Relaxed structures: Fm-3m Pt(111) on C2/c Nb2O5(100)

4 cells of Pt(111) on 1 of Nb2O5(100), with [1-21] along [010]; the film is strained by +1.0% and −0.4% in the plane and −0.3% along its normal. The learned potential PET-MAD placed the film on the substrate, for up to three pairs of terminations. DFT then relaxed up to 6 Å on each side of the interface, with the rest of the substrate held and the rest of the film rigid, and the same atoms of each slab alone.

The slab of C2/c Nb2O5(100) alone (12 Nb and 30 O atoms), relaxed in r2SCAN+rVV10:
42
Lattice="4.868 0 0 0 5.5447 0 0 0 30.72" pbc="T T F"
O 4.728 2.349 6.588
O 0.142 5.122 6.591
Nb 3.782 0.767 7.389
O 2.331 2.125 7.373
Nb 1.077 3.539 7.388
O 2.537 4.896 7.371
O 4.353 0.87 9.18
O 0.513 3.641 9.181
O 2.152 0.005 10.517
O 2.714 2.777 10.516
Nb 3.685 1.32 10.918
Nb 1.184 4.093 10.918
O 0.352 2.2 11.723
O 4.516 4.972 11.723
O 2.786 1.142 12.815
O 2.082 3.915 12.815
Nb 1.259 2.033 13.63
Nb 3.609 4.805 13.63
O 0.276 0.571 14.013
O 4.592 3.344 14.013
O 1.948 2.5 15.352
O 2.92 5.272 15.352
O 4.592 1.657 16.692
O 0.276 4.429 16.692
Nb 3.609 0.195 17.074
Nb 1.259 2.967 17.074
O 2.082 1.086 17.889
O 2.786 3.858 17.889
O 4.518 0.027 18.983
O 0.349 2.8 18.983
Nb 1.178 0.923 19.796
Nb 3.689 3.695 19.798
O 2.709 2.233 20.187
O 2.158 5.006 20.188
O 0.494 1.36 21.521
O 4.369 4.129 21.527
O 2.543 0.254 23.291
Nb 1.092 1.442 23.315
O 2.298 3.03 23.29
Nb 3.774 4.211 23.321
O 0.074 0.057 24.113
O 4.767 2.826 24.122

The strained slab of Fm-3m Pt(111) alone (24 Pt atoms), relaxed in r2SCAN+rVV10:
24
Lattice="4.868 0 0 0 5.5447 0 0 0 25.6" pbc="T T F"
Pt 2.483 1.217 7.193
Pt 0.049 2.604 7.193
Pt 2.484 3.99 7.193
Pt 0.05 5.376 7.193
Pt 4.078 1.209 9.464
Pt 1.645 2.596 9.464
Pt 4.078 3.982 9.464
Pt 1.644 5.368 9.464
Pt 0.811 1.204 11.694
Pt 3.246 2.59 11.694
Pt 0.812 3.976 11.694
Pt 3.246 5.362 11.694
Pt 2.424 1.201 13.92
Pt 4.858 2.587 13.92
Pt 2.424 3.973 13.92
Pt 4.858 5.359 13.92
Pt 4.043 1.2 16.161
Pt 1.609 2.587 16.161
Pt 4.043 3.973 16.161
Pt 1.609 5.359 16.161
Pt 0.793 1.203 18.442
Pt 3.227 2.589 18.442
Pt 0.793 3.976 18.442
Pt 3.227 5.362 18.442
